Relaxed structures from a DFT study of Yb in place of Al at the 180° domain wall on (10-10) in wurtzite AlN

They can include metastable forms and reference structures, such as a clean host or a free molecule. Learned potentials proposed many of the starting structures, and made any amorphous part.

The defect with the wall at one place (Al215N216Yb), relaxed in r2SCAN+rVV10:
432
Lattice="14.9181 0 0 0 12.4148 0 -0.0006 1.5534 24.2525" pbc="T T T"
N 2.713 2.243 0.938
Al 4.632 2.243 0.944
N 7.684 2.243 0.938
Al 9.604 2.243 0.943
N 12.657 2.243 0.939
Al 14.577 2.243 0.944
N 2.713 5.347 0.936
Al 4.632 5.346 0.943
N 7.684 5.346 0.937
Al 9.603 5.346 0.942
N 12.656 5.347 0.937
Al 14.576 5.347 0.94
N 2.712 8.45 0.937
Al 4.632 8.45 0.943
N 7.684 8.45 0.937
Al 9.604 8.45 0.943
N 12.657 8.45 0.938
Al 14.577 8.45 0.943
N 2.712 11.554 0.938
Al 4.632 11.554 0.944
N 7.684 11.554 0.938
Al 9.604 11.554 0.943
N 12.657 11.554 0.939
Al 14.577 11.554 0.944
N 0.243 0.691 1.808
Al 2.13 0.691 1.798
N 5.215 0.691 1.81
Al 7.102 0.691 1.798
N 10.188 0.691 1.81
Al 12.075 0.691 1.8
N 0.243 3.797 1.805
Al 2.13 3.796 1.797
N 5.215 3.795 1.81
Al 7.102 3.795 1.798
N 10.187 3.795 1.809
Al 12.074 3.795 1.798
N 0.243 6.896 1.805
Al 2.13 6.897 1.797
N 5.215 6.898 1.81
Al 7.102 6.898 1.798
N 10.187 6.898 1.809
Al 12.074 6.898 1.798
N 0.243 10.001 1.807
Al 2.13 10.001 1.798
N 5.215 10.002 1.81
Al 7.103 10.002 1.798
N 10.188 10.002 1.809
Al 12.075 10.002 1.8
N 2.722 0.692 3.597
Al 4.618 0.691 3.605
N 7.695 0.692 3.597
Al 9.591 0.692 3.604
N 12.667 0.691 3.599
Al 14.564 0.692 3.602
N 2.723 3.797 3.595
Al 4.618 3.796 3.604
N 7.694 3.796 3.597
Al 9.589 3.796 3.604
N 12.666 3.796 3.596
Al 14.562 3.799 3.597
N 2.723 6.896 3.595
Al 4.618 6.897 3.604
N 7.694 6.897 3.597
Al 9.59 6.897 3.604
N 12.666 6.897 3.596
Al 14.562 6.894 3.597
N 2.722 10.001 3.597
Al 4.618 10.002 3.604
N 7.695 10.001 3.597
Al 9.591 10.002 3.604
N 12.667 10.002 3.599
Al 14.564 10.001 3.601
Al 2.133 2.246 4.482
N 5.21 2.244 4.49
Al 7.104 2.244 4.483
N 10.179 2.244 4.491
Al 12.075 2.245 4.483
N 0.236 2.251 4.477
N 0.235 5.347 4.492
Al 2.131 5.347 4.485
N 5.208 5.347 4.495
Al 7.104 5.347 4.487
N 10.18 5.347 4.494
Al 12.076 5.347 4.486
N 0.236 8.442 4.478
Al 2.133 8.447 4.482
N 5.21 8.449 4.49
Al 7.104 8.449 4.483
N 10.179 8.449 4.491
Al 12.075 8.448 4.483
N 0.235 11.554 4.484
Al 2.131 11.554 4.482
N 5.21 11.554 4.49
Al 7.104 11.554 4.481
N 10.182 11.554 4.49
Al 12.079 11.554 4.488
N 2.738 2.25 6.275
Al 4.622 2.246 6.29
N 7.699 2.248 6.279
Al 9.585 2.248 6.288
N 12.671 2.246 6.277
Al 14.56 2.255 6.269
N 2.727 5.347 6.282
Al 4.615 5.347 6.293
N 7.701 5.347 6.282
Al 9.588 5.347 6.293
N 12.674 5.347 6.281
Al 14.561 5.347 6.291
N 2.738 8.444 6.275
Al 4.623 8.447 6.29
N 7.699 8.445 6.279
Al 9.585 8.446 6.288
N 12.671 8.448 6.277
Al 14.561 8.439 6.269
N 2.742 11.554 6.274
Al 4.628 11.554 6.291
N 7.697 11.554 6.276
Al 9.582 11.554 6.284
N 12.671 11.554 6.289
Al 14.563 11.554 6.286
N 0.248 0.711 7.098
Al 2.16 0.695 7.132
Al 7.127 0.693 7.145
N 10.154 0.692 7.147
Al 12.074 0.698 7.144
Al 2.146 3.794 7.149
Al 12.09 3.796 7.15
Al 2.146 6.899 7.149
Al 12.09 6.898 7.15
N 0.248 9.983 7.098
Al 2.161 9.999 7.132
Al 7.127 10 7.145
N 10.154 10.002 7.147
Al 12.074 9.996 7.144
N 5.206 0.695 7.153
N 0.225 3.795 7.153
N 5.197 3.797 7.157
Al 7.116 3.797 7.151
N 10.17 3.795 7.156
N 0.225 6.898 7.153
N 5.197 6.897 7.157
Al 7.116 6.896 7.151
N 10.17 6.898 7.156
N 5.206 9.999 7.153
Al 0.311 0.714 8.959
N 2.239 0.689 9.019
Al 5.317 0.697 9.03
N 7.234 0.694 9.025
Al 10.242 0.702 9.027
N 12.148 0.716 9.02
Al 0.32 3.794 9.032
N 2.241 3.793 9.03
Al 5.293 3.796 9.035
N 7.211 3.798 9.029
Al 10.269 3.799 9.035
N 12.189 3.799 9.028
Al 0.319 6.899 9.032
N 2.241 6.901 9.03
Al 5.293 6.898 9.035
N 7.211 6.896 9.029
Al 10.268 6.895 9.035
N 12.189 6.895 9.027
Al 0.311 9.98 8.959
N 2.239 10.005 9.019
Al 5.317 9.997 9.03
N 7.234 10 9.025
Al 10.242 9.992 9.027
N 12.148 9.979 9.021
N 14.565 11.555 9.632
Al 12.721 11.555 9.822
Al 2.824 2.238 9.893
N 4.716 2.24 9.906
Al 12.757 2.246 9.897
N 14.654 2.236 9.907
Al 7.796 2.25 9.893
N 9.676 2.253 9.903
Al 2.823 5.347 9.893
N 4.71 5.347 9.905
Al 7.794 5.347 9.895
N 9.682 5.347 9.906
Al 12.768 5.347 9.896
N 14.659 5.347 9.903
Al 7.796 8.444 9.893
N 9.676 8.441 9.903
Al 12.757 8.448 9.897
Al 2.824 8.456 9.893
N 4.717 8.454 9.906
N 14.654 8.458 9.906
Al 2.873 11.555 9.864
N 4.752 11.554 9.882
Al 7.8 11.554 9.9
N 9.695 11.554 9.911
N 2.234 2.244 11.695
N 7.218 2.246 11.694
Al 0.333 2.302 11.716
Al 5.326 2.251 11.7
Al 10.267 2.254 11.697
N 12.152 2.266 11.689
Al 0.343 5.347 11.698
N 2.238 5.347 11.692
Al 5.309 5.347 11.7
N 7.203 5.347 11.694
Al 10.278 5.347 11.701
N 12.17 5.347 11.693
Al 0.333 8.393 11.716
Al 5.326 8.444 11.7
N 7.218 8.448 11.694
Al 10.267 8.441 11.697
N 12.152 8.428 11.689
N 2.234 8.45 11.695
Yb 0.263 11.555 11.679
N 2.424 11.555 11.691
Al 5.297 11.555 11.7
N 7.204 11.555 11.695
Al 10.315 11.555 11.7
N 12.256 11.555 11.694
Al 2.823 3.798 12.592
N 4.722 3.797 12.593
Al 7.791 3.799 12.594
N 9.685 3.8 12.598
Al 12.762 3.805 12.593
N 14.66 3.834 12.601
Al 2.824 6.897 12.592
N 4.722 6.897 12.593
Al 7.791 6.895 12.594
N 9.685 6.894 12.598
Al 12.762 6.89 12.593
N 14.66 6.861 12.601
Al 12.725 9.948 12.626
Al 2.869 9.985 12.601
N 4.757 9.985 12.604
Al 7.797 10.007 12.589
N 9.706 10.007 12.591
Al 2.87 13.125 12.601
N 4.757 13.125 12.604
Al 7.797 13.102 12.589
N 9.706 13.102 12.591
Al 12.725 13.162 12.626
N 14.585 0.895 12.716
N 14.586 9.8 12.715
Al 0.33 3.802 14.396
N 2.232 3.795 14.386
Al 5.307 3.797 14.388
N 7.203 3.797 14.387
Al 10.279 3.797 14.389
N 12.178 3.796 14.389
Al 0.33 6.892 14.396
N 2.232 6.899 14.386
Al 5.307 6.898 14.388
N 7.203 6.898 14.387
Al 10.279 6.898 14.389
N 12.178 6.898 14.389
Al 0.33 9.959 14.439
N 2.234 9.999 14.387
Al 5.324 9.999 14.394
N 7.219 10.002 14.388
Al 10.265 10.001 14.399
N 12.153 9.998 14.414
N 2.234 13.11 14.387
Al 5.324 13.111 14.394
N 7.219 13.108 14.388
Al 10.265 13.108 14.399
N 12.153 13.111 14.414
Al 0.331 13.151 14.439
Al 2.823 2.247 15.287
N 4.721 2.245 15.286
Al 7.794 2.248 15.285
N 9.687 2.25 15.288
Al 12.764 2.25 15.297
N 14.661 2.273 15.331
Al 2.818 5.347 15.284
N 4.716 5.347 15.283
Al 7.793 5.347 15.283
N 9.691 5.347 15.286
Al 12.767 5.347 15.288
N 14.663 5.347 15.297
Al 2.823 8.447 15.287
N 4.721 8.45 15.286
Al 7.793 8.447 15.285
N 9.687 8.445 15.288
Al 12.764 8.445 15.297
N 14.661 8.422 15.331
Al 2.823 11.555 15.28
N 4.724 11.555 15.28
Al 7.794 11.555 15.288
N 9.685 11.555 15.291
Al 12.758 11.555 15.287
N 14.664 11.555 15.282
N 2.236 2.246 17.081
Al 5.307 2.245 17.078
N 7.204 2.244 17.077
Al 10.278 2.246 17.08
N 12.174 2.247 17.087
Al 0.337 2.255 17.103
Al 0.334 5.347 17.086
N 2.233 5.347 17.078
Al 5.307 5.347 17.075
N 7.204 5.347 17.075
Al 10.279 5.347 17.078
N 12.177 5.347 17.08
Al 0.337 8.44 17.103
N 2.236 8.449 17.081
Al 5.307 8.45 17.078
Al 10.278 8.449 17.08
N 12.174 8.448 17.087
N 7.204 8.451 17.077
Al 0.333 11.555 17.081
N 2.233 11.555 17.073
Al 5.306 11.555 17.076
N 7.203 11.555 17.077
Al 10.28 11.555 17.08
N 12.179 11.555 17.082
Al 2.823 3.798 17.974
N 4.72 3.797 17.973
Al 7.793 3.796 17.971
N 9.69 3.797 17.974
Al 12.766 3.798 17.978
N 14.663 3.803 17.991
Al 2.823 6.897 17.974
N 4.72 6.898 17.972
Al 7.793 6.898 17.971
N 9.69 6.898 17.974
Al 12.766 6.897 17.978
N 14.663 6.892 17.99
Al 2.822 10.004 17.971
N 4.719 10.003 17.971
Al 7.793 10.003 17.971
N 9.69 10.003 17.973
Al 12.766 10.002 17.975
N 14.665 10.003 17.977
Al 2.822 13.106 17.971
N 4.719 13.106 17.971
Al 7.793 13.107 17.971
N 9.69 13.107 17.973
Al 12.766 13.108 17.975
N 14.665 13.107 17.978
Al 0.335 3.799 19.776
N 2.234 3.796 19.767
Al 5.307 3.796 19.765
N 7.205 3.796 19.763
Al 10.278 3.796 19.767
N 12.176 3.797 19.769
Al 0.335 6.896 19.776
N 2.234 6.899 19.766
Al 5.307 6.899 19.765
N 7.205 6.899 19.763
Al 10.278 6.899 19.766
N 12.176 6.898 19.769
Al 0.334 10.004 19.77
N 2.233 10.004 19.764
Al 5.306 10.004 19.764
N 7.205 10.003 19.762
Al 10.279 10.003 19.765
N 12.178 10.003 19.766
Al 0.334 13.106 19.77
N 2.233 13.107 19.764
Al 5.306 13.107 19.764
N 7.205 13.107 19.763
Al 10.279 13.107 19.765
N 12.178 13.107 19.766
Al 2.825 2.244 20.654
N 4.72 2.244 20.658
Al 7.797 2.244 20.652
N 9.691 2.244 20.659
Al 12.77 2.244 20.655
N 14.665 2.243 20.662
Al 2.826 5.348 20.656
N 4.72 5.348 20.659
Al 7.797 5.348 20.653
N 9.691 5.348 20.66
Al 12.769 5.348 20.658
N 14.664 5.348 20.669
Al 2.825 8.452 20.653
N 4.72 8.452 20.657
Al 7.797 8.451 20.652
N 9.691 8.451 20.658
Al 12.769 8.451 20.655
N 14.665 8.452 20.662
Al 2.825 11.555 20.653
N 4.719 11.555 20.657
Al 7.797 11.555 20.652
N 9.692 11.555 20.658
Al 12.769 11.555 20.655
N 14.665 11.555 20.662
N 2.226 2.244 22.447
N 7.199 2.244 22.445
N 12.171 2.244 22.448
N 2.227 5.348 22.448
N 7.199 5.348 22.446
N 12.17 5.347 22.449
N 2.226 8.452 22.446
N 7.199 8.452 22.445
N 12.17 8.452 22.447
N 2.226 11.555 22.446
N 7.199 11.555 22.445
N 12.171 11.555 22.447
Al 0.338 2.244 22.459
Al 5.311 2.244 22.456
Al 10.283 2.244 22.456
Al 0.339 5.348 22.462
Al 5.311 5.348 22.456
Al 10.282 5.348 22.457
Al 0.338 8.452 22.458
Al 5.311 8.452 22.455
Al 10.283 8.452 22.456
Al 0.338 11.555 22.458
Al 5.311 11.555 22.456
Al 10.283 11.555 22.456
Al 2.811 3.796 23.314
N 4.73 3.796 23.318
Al 7.782 3.796 23.312
N 9.701 3.796 23.319
Al 12.754 3.796 23.314
N 14.674 3.795 23.32
Al 2.811 6.9 23.312
N 4.73 6.9 23.318
Al 7.782 6.9 23.312
N 9.701 6.9 23.318
Al 12.754 6.9 23.313
N 14.674 6.901 23.318
Al 2.81 10.003 23.313
N 4.73 10.003 23.318
Al 7.782 10.003 23.312
N 9.701 10.003 23.318
Al 12.754 10.004 23.313
N 14.674 10.004 23.319
Al 2.81 13.107 23.313
N 4.73 13.107 23.318
Al 7.782 13.107 23.312
N 9.702 13.107 23.318
Al 12.755 13.107 23.314
N 14.674 13.107 23.319

The defect with the wall at one place (Al215N216Yb), relaxed in r2SCAN+rVV10:
432
Lattice="14.9181 0 0 0 12.4148 0 -0.0006 1.5534 24.2525" pbc="T T T"
N 2.714 2.243 0.936
Al 4.633 2.243 0.943
N 7.685 2.243 0.939
Al 9.604 2.242 0.944
N 12.657 2.243 0.939
Al 14.577 2.243 0.942
N 2.715 5.347 0.934
Al 4.634 5.347 0.942
N 7.684 5.346 0.939
Al 9.603 5.347 0.944
N 12.656 5.347 0.937
Al 14.576 5.347 0.938
N 2.714 8.45 0.936
Al 4.633 8.45 0.942
N 12.657 8.45 0.938
Al 14.577 8.449 0.94
N 7.685 8.45 0.939
Al 9.604 8.45 0.944
N 2.714 11.554 0.936
Al 4.633 11.554 0.943
N 7.685 11.554 0.939
Al 9.604 11.554 0.944
N 12.658 11.554 0.939
Al 14.578 11.554 0.941
N 0.244 0.691 1.804
Al 2.132 0.691 1.797
N 5.217 0.691 1.81
Al 7.104 0.691 1.801
N 10.188 0.691 1.811
Al 12.076 0.691 1.8
N 0.244 3.797 1.802
Al 2.132 3.796 1.796
N 5.217 3.795 1.809
Al 7.104 3.795 1.801
N 10.187 3.795 1.811
Al 12.074 3.795 1.798
N 0.244 6.896 1.802
Al 2.132 6.897 1.796
N 5.217 6.898 1.809
Al 7.104 6.898 1.801
N 10.187 6.898 1.811
Al 12.074 6.898 1.798
N 0.244 10.001 1.803
Al 2.132 10.001 1.797
N 5.217 10.002 1.81
Al 7.104 10.002 1.801
N 10.188 10.002 1.811
Al 12.076 10.002 1.799
N 2.725 0.692 3.594
Al 4.62 0.692 3.603
N 7.697 0.691 3.599
Al 9.591 0.691 3.605
N 12.669 0.692 3.597
Al 14.565 0.694 3.595
N 2.726 3.798 3.592
Al 4.62 3.796 3.603
N 7.696 3.795 3.599
Al 9.59 3.795 3.605
N 12.667 3.797 3.595
Al 14.562 3.801 3.592
N 2.726 6.895 3.592
Al 4.62 6.898 3.603
N 7.696 6.898 3.599
Al 9.59 6.898 3.605
N 12.667 6.896 3.595
Al 14.562 6.893 3.592
N 2.725 10.001 3.594
Al 4.62 10.002 3.603
N 7.697 10.002 3.599
Al 9.591 10.002 3.605
N 12.669 10.001 3.597
Al 14.565 9.999 3.595
Al 2.138 2.247 4.482
N 5.213 2.244 4.491
Al 7.111 2.243 4.492
N 10.181 2.243 4.494
Al 12.079 2.245 4.486
N 0.239 2.253 4.471
N 0.237 5.347 4.489
Al 2.137 5.347 4.488
N 5.211 5.347 4.494
Al 7.109 5.347 4.492
N 10.182 5.347 4.495
Al 12.08 5.347 4.49
N 0.239 8.44 4.471
Al 2.138 8.446 4.482
N 5.213 8.449 4.491
Al 12.079 8.448 4.486
Al 7.111 8.45 4.492
N 10.181 8.45 4.494
N 0.239 11.554 4.474
Al 2.138 11.554 4.483
N 5.212 11.554 4.492
Al 7.109 11.554 4.492
N 10.185 11.554 4.494
Al 12.084 11.554 4.489
Al 4.627 2.245 6.284
N 7.699 2.244 6.287
Al 9.597 2.243 6.29
N 12.666 2.249 6.279
N 2.731 2.251 6.272
Al 14.565 2.263 6.255
N 2.724 5.347 6.283
Al 4.623 5.347 6.288
N 7.697 5.347 6.286
Al 9.594 5.347 6.288
N 12.669 5.347 6.284
Al 14.568 5.347 6.284
N 2.731 8.442 6.272
Al 4.627 8.448 6.284
N 12.666 8.444 6.279
Al 14.565 8.431 6.255
N 7.699 8.45 6.287
Al 9.597 8.45 6.29
N 2.727 11.554 6.278
Al 4.627 11.554 6.286
N 7.701 11.554 6.285
Al 9.598 11.554 6.287
N 12.674 11.554 6.283
Al 14.576 11.554 6.266
N 0.244 0.719 7.112
N 0.244 9.974 7.112
Al 2.137 0.699 7.155
N 5.219 0.693 7.176
Al 7.112 0.69 7.176
N 10.185 0.689 7.184
Al 12.079 0.694 7.167
N 0.237 3.797 7.177
Al 2.135 3.795 7.172
N 5.211 3.795 7.182
Al 7.105 3.795 7.176
N 10.182 3.796 7.182
Al 12.077 3.797 7.175
N 0.237 6.897 7.177
Al 2.135 6.899 7.172
N 5.211 6.898 7.182
Al 7.105 6.898 7.176
N 10.182 6.898 7.182
Al 12.077 6.896 7.175
Al 2.137 9.994 7.155
N 5.219 10.001 7.176
Al 7.112 10.003 7.176
N 10.185 10.004 7.184
Al 12.079 9.999 7.167
N 2.748 0.711 8.945
Al 14.575 0.72 8.893
N 2.748 9.983 8.945
Al 14.575 9.973 8.893
Al 4.629 0.698 8.973
N 7.711 0.686 8.974
Al 9.598 0.687 8.985
N 12.683 0.701 8.961
N 2.732 3.794 8.967
Al 4.62 3.794 8.981
N 7.702 3.796 8.971
Al 9.588 3.797 8.978
N 12.675 3.797 8.971
Al 14.564 3.797 8.978
N 2.732 6.9 8.967
Al 4.62 6.9 8.981
N 7.702 6.898 8.971
Al 9.588 6.897 8.978
N 12.675 6.896 8.971
Al 14.564 6.897 8.978
Al 4.629 9.995 8.973
N 7.711 10.008 8.974
Al 9.598 10.007 8.985
N 12.683 9.992 8.961
N 0.29 11.554 9.576
N 0.225 2.237 9.846
Al 2.149 2.24 9.836
N 5.21 2.245 9.847
Al 7.129 2.242 9.841
N 10.164 2.244 9.841
Al 12.086 2.248 9.841
N 0.233 5.347 9.842
Al 2.155 5.347 9.835
N 5.197 5.347 9.845
Al 7.117 5.347 9.84
N 10.166 5.347 9.846
Al 12.086 5.347 9.844
N 5.21 8.449 9.847
Al 12.086 8.446 9.841
N 0.225 8.457 9.846
Al 2.149 8.453 9.836
Al 7.129 8.452 9.841
N 10.164 8.45 9.841
Al 2.184 11.554 9.781
N 5.199 11.554 9.837
Al 7.113 11.554 9.843
Al 12.118 11.554 9.823
N 10.209 11.554 9.862
Al 5.307 2.244 11.726
N 7.23 2.241 11.72
Al 0.324 2.312 11.74
N 2.242 2.252 11.716
Al 10.248 2.256 11.721
N 12.153 2.272 11.718
Al 0.336 5.347 11.722
N 2.256 5.347 11.714
Al 5.294 5.347 11.724
N 7.213 5.347 11.719
Al 10.259 5.347 11.727
N 12.173 5.347 11.721
Al 0.324 8.382 11.74
N 2.242 8.443 11.716
Al 5.307 8.45 11.726
Al 10.248 8.439 11.721
N 12.153 8.422 11.718
N 7.23 8.453 11.72
Yb 0.102 11.555 11.694
N 2.332 11.555 11.664
Al 5.273 11.555 11.72
N 7.208 11.555 11.72
Al 10.314 11.554 11.735
N 12.309 11.555 11.731
Al 2.831 3.797 12.586
N 4.718 3.795 12.595
Al 7.79 3.798 12.589
N 9.674 3.8 12.601
Al 12.766 3.809 12.59
N 14.652 3.841 12.604
Al 2.831 6.897 12.586
N 4.718 6.9 12.596
Al 7.79 6.896 12.589
N 9.674 6.895 12.601
Al 12.766 6.885 12.59
N 14.652 6.853 12.604
Al 12.721 9.921 12.647
Al 2.832 10 12.574
N 4.72 9.994 12.598
Al 7.802 10.011 12.583
N 9.704 10.01 12.596
Al 2.832 13.109 12.574
N 4.72 13.115 12.598
Al 7.802 13.099 12.583
N 9.704 13.099 12.596
Al 12.721 13.188 12.647
N 14.572 0.928 12.736
N 14.572 9.766 12.736
Al 0.33 3.803 14.401
N 2.23 3.795 14.384
Al 5.307 3.797 14.392
N 7.2 3.797 14.387
Al 10.278 3.797 14.394
N 12.175 3.796 14.391
Al 0.33 6.892 14.401
N 2.23 6.899 14.384
Al 5.307 6.898 14.392
N 7.2 6.897 14.387
Al 10.278 6.898 14.394
N 12.175 6.899 14.391
Al 0.331 9.954 14.446
N 2.229 10.001 14.381
Al 5.312 10.001 14.389
N 7.21 10.002 14.384
Al 10.26 10 14.411
N 12.144 9.996 14.428
N 2.229 13.108 14.381
Al 5.312 13.108 14.389
N 7.21 13.107 14.384
Al 10.26 13.109 14.411
N 12.144 13.113 14.428
Al 0.331 13.155 14.446
Al 2.819 2.245 15.281
N 4.718 2.244 15.283
Al 7.785 2.247 15.283
N 9.68 2.251 15.29
Al 12.761 2.254 15.305
N 14.658 2.276 15.339
Al 2.814 5.347 15.282
N 4.713 5.347 15.283
Al 7.789 5.347 15.282
N 9.688 5.347 15.286
Al 12.763 5.347 15.289
N 14.66 5.347 15.299
Al 2.819 8.449 15.281
Al 7.785 8.447 15.283
N 9.68 8.444 15.29
Al 12.761 8.44 15.305
N 14.658 8.418 15.339
N 4.718 8.451 15.283
Al 2.816 11.555 15.275
N 4.718 11.555 15.279
Al 7.782 11.555 15.285
N 9.676 11.555 15.294
Al 12.753 11.555 15.293
N 14.658 11.555 15.279
N 2.234 2.245 17.079
Al 5.303 2.244 17.077
N 7.2 2.244 17.076
Al 10.273 2.246 17.083
N 12.169 2.248 17.092
Al 0.336 2.256 17.107
Al 0.331 5.347 17.088
N 2.23 5.347 17.077
Al 5.304 5.347 17.075
N 7.201 5.348 17.075
Al 10.276 5.347 17.079
N 12.174 5.347 17.082
Al 0.336 8.438 17.107
N 2.234 8.45 17.079
Al 10.273 8.448 17.083
N 12.169 8.447 17.092
Al 5.303 8.451 17.077
N 7.2 8.451 17.076
Al 0.33 11.555 17.081
N 2.229 11.555 17.071
Al 5.302 11.555 17.074
N 7.198 11.555 17.077
Al 10.275 11.555 17.084
N 12.174 11.555 17.087
Al 2.821 3.797 17.973
N 4.718 3.796 17.971
Al 7.789 3.796 17.971
N 9.686 3.798 17.975
Al 12.764 3.799 17.981
N 14.661 3.803 17.993
Al 2.821 6.898 17.973
N 4.718 6.898 17.971
Al 7.789 6.899 17.971
N 9.686 6.897 17.975
Al 12.764 6.896 17.981
N 14.661 6.891 17.993
Al 2.819 10.004 17.969
N 4.715 10.004 17.97
Al 7.789 10.003 17.97
N 9.686 10.002 17.974
Al 12.763 10.001 17.977
N 14.662 10.003 17.978
Al 2.819 13.106 17.97
N 4.715 13.106 17.97
Al 7.789 13.107 17.97
N 9.686 13.107 17.974
Al 12.763 13.109 17.977
N 14.662 13.107 17.978
Al 0.333 3.799 19.778
N 2.233 3.796 19.766
Al 5.305 3.796 19.765
N 7.203 3.796 19.763
Al 10.275 3.796 19.768
N 12.174 3.797 19.771
Al 0.333 6.896 19.778
N 2.232 6.899 19.766
Al 5.305 6.899 19.764
N 7.203 6.899 19.763
Al 10.275 6.899 19.768
N 12.174 6.898 19.771
Al 0.332 10.004 19.77
N 2.231 10.004 19.762
Al 5.304 10.004 19.763
N 7.202 10.003 19.763
Al 10.276 10.003 19.767
N 12.175 10.003 19.768
Al 0.332 13.106 19.77
N 2.231 13.106 19.763
Al 5.304 13.106 19.763
N 7.202 13.107 19.763
Al 10.276 13.107 19.767
N 12.175 13.107 19.768
Al 2.824 2.243 20.652
N 4.718 2.244 20.657
Al 7.795 2.244 20.652
N 9.689 2.244 20.66
Al 12.768 2.244 20.656
N 14.663 2.243 20.662
Al 2.825 5.348 20.654
N 4.719 5.348 20.658
Al 7.794 5.348 20.653
N 9.688 5.348 20.661
Al 12.768 5.347 20.659
N 14.663 5.348 20.669
Al 2.824 8.452 20.652
N 4.718 8.452 20.657
Al 7.795 8.451 20.652
N 9.689 8.451 20.659
Al 12.768 8.451 20.656
N 14.663 8.452 20.661
Al 2.823 11.555 20.652
N 4.718 11.555 20.657
Al 7.795 11.555 20.652
N 9.689 11.555 20.659
Al 12.767 11.555 20.655
N 14.663 11.555 20.662
N 2.226 2.244 22.446
N 7.198 2.244 22.446
N 12.169 2.244 22.449
N 2.226 5.348 22.447
N 7.198 5.348 22.447
N 2.226 8.452 22.445
N 7.198 8.452 22.446
N 12.169 8.452 22.448
N 2.226 11.555 22.445
N 7.198 11.555 22.446
N 12.169 11.555 22.448
Al 0.338 2.244 22.458
Al 5.311 2.244 22.455
Al 10.282 2.244 22.457
Al 0.339 5.348 22.462
Al 5.311 5.348 22.456
Al 10.281 5.348 22.458
N 12.168 5.347 22.45
Al 0.338 8.452 22.457
Al 5.311 8.452 22.454
Al 10.281 8.452 22.457
Al 0.338 11.555 22.457
Al 5.311 11.555 22.455
Al 10.282 11.555 22.457
Al 2.811 3.796 23.312
N 4.73 3.796 23.317
Al 7.781 3.796 23.314
N 9.7 3.796 23.32
Al 12.753 3.796 23.314
N 14.674 3.795 23.319
Al 2.812 6.9 23.311
N 4.731 6.9 23.317
Al 7.781 6.9 23.313
N 9.7 6.9 23.319
Al 12.753 6.9 23.313
N 14.673 6.901 23.316
Al 2.811 10.004 23.312
N 4.73 10.004 23.317
Al 7.781 10.004 23.313
N 9.701 10.004 23.319
Al 12.753 10.003 23.313
N 14.673 10.003 23.317
Al 2.811 13.107 23.312
N 4.73 13.107 23.317
Al 7.781 13.107 23.313
N 9.701 13.107 23.319
Al 12.754 13.107 23.314
N 14.673 13.107 23.318
